Relaxed structures: Fm-3m Pt(111) on Fd-3m LuRh2(111)

13 cells of Pt(111) on 4 of LuRh2(111), with [4-1-3] along [10-1]; the film is strained by +4.2% and +4.2% in the plane and −4.7% along its normal. The learned potential PET-MAD placed the film on the substrate, for up to three pairs of terminations. DFT then relaxed up to 6 Å on each side of the interface, with the rest of the substrate held and the rest of the film rigid, and the same atoms of each slab alone.

The strained slab of Fm-3m Pt(111) alone (Pt78), relaxed in r2SCAN+rVV10:
78
Lattice="10.4503 0 0 -5.2251 9.0502 0 0 0 24" pbc="T T F"
Pt 5.861 0.586 6.641
Pt 8.675 1.28 6.642
Pt 1.04 1.978 6.641
Pt 3.854 2.671 6.641
Pt 6.669 3.366 6.642
Pt -0.967 4.064 6.641
Pt 1.845 4.76 6.641
Pt 4.658 5.454 6.642
Pt -2.979 6.153 6.642
Pt -0.167 6.85 6.642
Pt 2.644 7.546 6.642
Pt 5.46 8.242 6.642
Pt -2.176 8.94 6.642
Pt 1.432 0.358 8.818
Pt 4.246 1.054 8.819
Pt 7.059 1.749 8.819
Pt -0.577 2.446 8.818
Pt 2.237 3.143 8.818
Pt 5.051 3.838 8.818
Pt -2.586 4.534 8.817
Pt 0.227 5.232 8.817
Pt 3.041 5.928 8.817
Pt 5.854 6.623 8.817
Pt -1.784 7.32 8.817
Pt 1.03 8.017 8.818
Pt 3.844 8.711 8.818
Pt 7.457 0.121 10.943
Pt -0.181 0.817 10.943
Pt 2.632 1.514 10.943
Pt 5.447 2.211 10.943
Pt 8.26 2.907 10.943
Pt 0.623 3.603 10.942
Pt 3.437 4.299 10.943
Pt 6.251 4.995 10.943
Pt -1.386 5.691 10.942
Pt 1.428 6.387 10.943
Pt 4.241 7.083 10.943
Pt -3.396 7.779 10.942
Pt -0.582 8.475 10.943
Pt 5.847 0.587 13.074
Pt 8.66 1.283 13.074
Pt 1.024 1.979 13.074
Pt 3.837 2.675 13.074
Pt 6.651 3.371 13.074
Pt -0.986 4.067 13.074
Pt 1.827 4.764 13.074
Pt 4.641 5.46 13.074
Pt -2.996 6.156 13.074
Pt -0.182 6.852 13.074
Pt 2.631 7.548 13.074
Pt 5.445 8.245 13.074
Pt -2.192 8.941 13.074
Pt 1.425 0.356 15.214
Pt 4.238 1.052 15.214
Pt 7.052 1.748 15.214
Pt -0.585 2.445 15.214
Pt 2.228 3.141 15.214
Pt 5.042 3.837 15.214
Pt -2.595 4.533 15.214
Pt 0.219 5.229 15.214
Pt 3.032 5.926 15.214
Pt 5.846 6.622 15.214
Pt -1.791 7.318 15.214
Pt 1.023 8.014 15.214
Pt 3.836 8.71 15.214
Pt 7.452 0.126 17.387
Pt -0.185 0.823 17.387
Pt 2.629 1.519 17.387
Pt 5.442 2.215 17.387
Pt 8.256 2.911 17.387
Pt 0.619 3.607 17.387
Pt 3.433 4.303 17.387
Pt 6.246 5 17.387
Pt -1.39 5.696 17.387
Pt 1.423 6.392 17.387
Pt 4.237 7.088 17.387
Pt -3.4 7.784 17.387
Pt -0.587 8.48 17.387

The interface (Lu24Pt78Rh48), relaxed in r2SCAN+rVV10:
150
Lattice="10.4503 0 0 -5.2251 9.0502 0 0 0 38.4" pbc="T T F"
Rh -2.604 4.523 7.011
Rh 2.621 4.523 7.011
Rh -5.217 9.048 7.011
Rh 0.008 9.048 7.011
Lu 0.002 3.005 7.521
Lu 5.227 3.005 7.521
Lu -2.611 7.53 7.521
Lu 2.614 7.53 7.521
Rh 1.31 0.738 9.095
Rh 6.535 0.738 9.095
Rh 3.924 0.755 9.09
Rh 9.149 0.755 9.09
Rh 2.605 3.012 9.083
Rh 7.83 3.012 9.083
Rh -1.303 5.263 9.095
Rh 1.311 5.28 9.09
Rh 3.922 5.263 9.095
Rh 6.536 5.28 9.09
Rh -0.007 7.537 9.083
Rh 5.218 7.537 9.083
Lu 0.001 3.009 10.683
Lu 5.226 3.009 10.683
Lu -2.611 7.534 10.683
Lu 2.614 7.534 10.683
Rh 2.615 1.505 11.222
Rh 7.84 1.505 11.222
Rh 0.002 6.03 11.222
Rh 5.227 6.03 11.222
Lu 2.613 4.518 11.709
Lu 7.838 4.518 11.709
Lu 0.001 9.043 11.709
Lu 5.226 9.043 11.709
Rh 2.613 0 13.355
Rh 7.838 0 13.355
Rh -1.306 2.263 13.355
Rh 1.306 2.263 13.355
Rh 3.919 2.263 13.355
Rh 6.531 2.263 13.355
Rh 0 4.525 13.355
Rh 5.225 4.525 13.355
Rh -3.919 6.788 13.355
Rh -1.306 6.788 13.355
Rh 1.306 6.788 13.355
Rh 3.919 6.788 13.355
Lu 10.424 0.005 14.94
Lu 2.607 4.542 14.926
Lu -0.006 9.044 14.933
Lu 7.828 4.53 14.967
Rh -0.017 3.038 15.487
Rh 5.226 3.036 15.488
Rh -2.624 7.532 15.486
Rh 2.609 7.571 15.457
Lu 2.603 1.513 15.938
Lu 7.818 1.52 16.039
Lu -0.015 6.022 16.035
Lu 5.229 6.041 16.032
Rh -0.029 1.491 17.524
Rh 5.208 1.5 17.538
Rh 2.584 6.019 17.459
Rh -3.933 8.303 17.538
Rh 1.289 8.31 17.507
Rh -1.315 3.771 17.588
Rh 1.305 3.769 17.575
Rh 3.911 3.796 17.552
Rh 6.529 3.767 17.598
Rh -2.622 6.027 17.583
Rh -1.299 8.285 17.555
Rh 3.914 8.286 17.553
Lu 2.62 1.51 19.019
Lu 7.852 1.529 19.266
Lu -0.045 6.034 19.266
Lu 5.258 6.007 19.26
Pt 2.637 6.026 20.099
Pt -3.92 8.282 20.235
Pt 1.315 8.267 20.179
Pt 3.923 8.3 20.214
Pt 0.028 1.506 20.253
Pt 5.274 1.5 20.254
Pt 3.897 3.732 20.265
Pt -1.312 3.775 20.324
Pt 1.286 3.804 20.284
Pt 6.533 3.77 20.329
Pt -2.62 6.035 20.337
Pt -1.308 8.333 20.293
Pt 2.542 1.525 21.675
Pt 6.084 6.682 22.532
Pt 0.609 0.246 22.649
Pt 6.798 1.933 22.566
Pt 0.114 4.931 22.572
Pt 3.466 6.303 22.588
Pt 1.01 7.438 22.643
Pt 3.21 8.936 22.648
Pt 4.586 0.497 22.693
Pt -0.876 2.439 22.685
Pt 2.516 3.846 22.655
Pt 5.137 4.027 22.676
Pt 7.821 4.532 22.685
Pt -1.74 7.13 22.697
Pt 0.984 1.98 24.79
Pt 3.78 2.617 24.773
Pt -2.313 8.934 24.789
Pt 5.841 0.544 24.917
Pt 8.562 1.287 24.9
Pt 6.57 3.371 24.9
Pt -1.062 4.037 24.902
Pt 1.744 4.773 24.913
Pt 4.591 5.468 24.884
Pt -3.057 6.145 24.894
Pt -0.245 6.786 24.899
Pt 2.562 7.513 24.904
Pt 5.34 8.188 24.907
Pt 7.385 0.1 27.017
Pt -0.252 0.796 27.017
Pt 2.561 1.492 27.017
Pt 5.375 2.188 27.017
Pt 8.188 2.884 27.017
Pt 0.552 3.581 27.017
Pt 3.365 4.277 27.017
Pt 6.179 4.973 27.017
Pt -1.458 5.669 27.017
Pt 1.356 6.365 27.017
Pt 4.169 7.061 27.017
Pt -3.468 7.758 27.017
Pt -0.654 8.454 27.017
Pt 1.357 0.333 29.156
Pt 4.17 1.029 29.156
Pt 6.984 1.726 29.156
Pt -0.653 2.422 29.156
Pt 2.16 3.118 29.156
Pt 4.974 3.814 29.156
Pt 7.788 4.51 29.156
Pt 0.151 5.206 29.156
Pt 2.964 5.903 29.156
Pt 5.778 6.599 29.156
Pt -1.859 7.295 29.156
Pt 0.955 7.991 29.156
Pt 3.768 8.687 29.156
Pt 5.779 0.568 31.329
Pt 8.592 1.264 31.329
Pt 0.956 1.96 31.329
Pt 3.769 2.656 31.329
Pt 6.583 3.353 31.329
Pt -1.054 4.049 31.329
Pt 1.76 4.745 31.329
Pt 4.573 5.441 31.329
Pt -3.064 6.137 31.329
Pt -0.25 6.833 31.329
Pt 2.564 7.529 31.329
Pt 5.377 8.226 31.329
Pt -2.26 8.922 31.329

The interface (Lu24Pt78Rh48), relaxed in r2SCAN+rVV10:
150
Lattice="10.4503 0 0 -5.2251 9.0502 0 0 0 38.4" pbc="T T F"
Lu 2.609 1.504 7.21
Lu 7.834 1.504 7.21
Lu -0.003 6.029 7.21
Lu 5.222 6.029 7.21
Rh 2.607 4.519 7.506
Rh 7.832 4.519 7.506
Rh -0.005 9.044 7.506
Rh 5.22 9.044 7.506
Lu 0.001 3.01 8.31
Lu 5.226 3.01 8.31
Lu -2.612 7.535 8.31
Lu 2.613 7.535 8.31
Rh 1.293 0.747 9.695
Rh 3.931 0.742 9.699
Rh 6.518 0.747 9.695
Rh 9.156 0.742 9.699
Rh 2.618 3.03 9.696
Rh 7.843 3.03 9.696
Rh -1.319 5.272 9.695
Rh 1.318 5.267 9.699
Rh 3.906 5.272 9.695
Rh 6.543 5.267 9.699
Rh 0.005 7.555 9.696
Rh 5.23 7.555 9.696
Lu 0 3.016 11.403
Lu 5.225 3.016 11.403
Lu -2.613 7.541 11.403
Lu 2.612 7.541 11.403
Rh 2.613 1.51 11.82
Rh 7.838 1.51 11.82
Rh 0 6.035 11.82
Rh 5.225 6.035 11.82
Lu 0 0 12.381
Lu 5.225 0 12.381
Lu -2.613 4.525 12.381
Lu 2.613 4.525 12.381
Rh 7.836 0.023 13.946
Rh 3.9 2.263 13.938
Rh -1.298 6.782 13.936
Rh 2.609 0.028 13.98
Rh 1.316 2.263 13.969
Rh 6.545 2.262 13.967
Rh 9.125 2.258 13.979
Rh -0.005 4.547 13.977
Rh 5.221 4.547 13.975
Rh 1.285 6.781 13.975
Rh 3.926 6.791 13.965
Rh 6.518 6.787 13.965
Lu 0.009 0.037 15.592
Lu 5.221 0.002 15.631
Lu 2.573 4.537 15.594
Lu 7.85 4.497 15.598
Rh 5.181 2.978 16.031
Rh -2.568 7.525 16.032
Rh 2.594 7.59 16.037
Rh -0.008 3.02 16.077
Lu 5.222 6.04 16.899
Lu 2.594 1.503 17.077
Lu 7.828 1.53 17.096
Lu 0.014 6.035 17.102
Rh 3.844 3.864 18.076
Rh -2.634 5.924 18.087
Rh 4.018 8.356 18.089
Rh 0.103 1.486 18.175
Rh 5.114 1.534 18.181
Rh -1.373 3.712 18.177
Rh 6.437 3.765 18.163
Rh 1.296 3.873 18.167
Rh 2.679 6.133 18.189
Rh -3.878 8.2 18.157
Rh -1.288 8.211 18.185
Rh 1.366 8.372 18.184
Pt 5.201 6.025 19.849
Pt 3.674 0.695 20.316
Pt 6.578 1.005 20.311
Pt 9.046 2.066 20.341
Pt 1.505 2.29 20.347
Pt -0.132 4.717 20.343
Pt 0.155 7.392 20.313
Pt 4.881 3.179 20.365
Pt 7.6 4.388 20.359
Pt 2.596 4.782 20.36
Pt -2.607 7.193 20.362
Pt 2.898 7.768 20.362
Pt -4.981 8.923 20.353
Pt 8.048 0.573 22.503
Pt 3.315 2.175 22.504
Pt 6.285 2.761 22.515
Pt 4.184 4.812 22.486
Pt 6.794 5.769 22.477
Pt -0.941 6.329 22.495
Pt 1.839 6.771 22.515
Pt 4.664 7.551 22.476
Pt -2.903 8.594 22.53
Pt 5.223 0.009 22.55
Pt 0.302 1.398 22.597
Pt -1.545 3.563 22.592
Pt 1.234 4.089 22.597
Pt 9.616 0.198 24.698
Pt 2.021 1.015 24.705
Pt 4.876 1.661 24.68
Pt 7.69 2.284 24.704
Pt -0.006 3.022 24.745
Pt 2.858 3.724 24.698
Pt 5.703 4.42 24.669
Pt -2.038 5.155 24.697
Pt 0.726 5.785 24.701
Pt 3.567 6.444 24.667
Pt -4.067 7.269 24.67
Pt -1.254 7.933 24.688
Pt 1.594 8.536 24.684
Pt 3.613 0.473 26.834
Pt 6.427 1.169 26.834
Pt 9.24 1.865 26.834
Pt 1.604 2.561 26.834
Pt 4.417 3.257 26.834
Pt 7.231 3.954 26.834
Pt -0.406 4.65 26.834
Pt 2.408 5.346 26.834
Pt 5.221 6.042 26.834
Pt -2.416 6.738 26.834
Pt 0.398 7.434 26.834
Pt 3.211 8.13 26.834
Pt -4.425 8.827 26.834
Pt 5.222 0.01 28.973
Pt 8.036 0.706 28.973
Pt 0.399 1.402 28.973
Pt 3.212 2.099 28.973
Pt 6.026 2.795 28.973
Pt -1.611 3.491 28.973
Pt 1.203 4.187 28.973
Pt 4.016 4.883 28.973
Pt 6.83 5.579 28.973
Pt -0.807 6.276 28.973
Pt 2.007 6.972 28.973
Pt 4.82 7.668 28.973
Pt -2.817 8.364 28.973
Pt 9.644 0.245 31.146
Pt 2.008 0.941 31.146
Pt 4.821 1.637 31.146
Pt 7.635 2.333 31.146
Pt -0.002 3.029 31.146
Pt 2.812 3.725 31.146
Pt 5.625 4.422 31.146
Pt -2.012 5.118 31.146
Pt 0.802 5.814 31.146
Pt 3.615 6.51 31.146
Pt -4.021 7.206 31.146
Pt -1.208 7.902 31.146
Pt 1.606 8.599 31.146
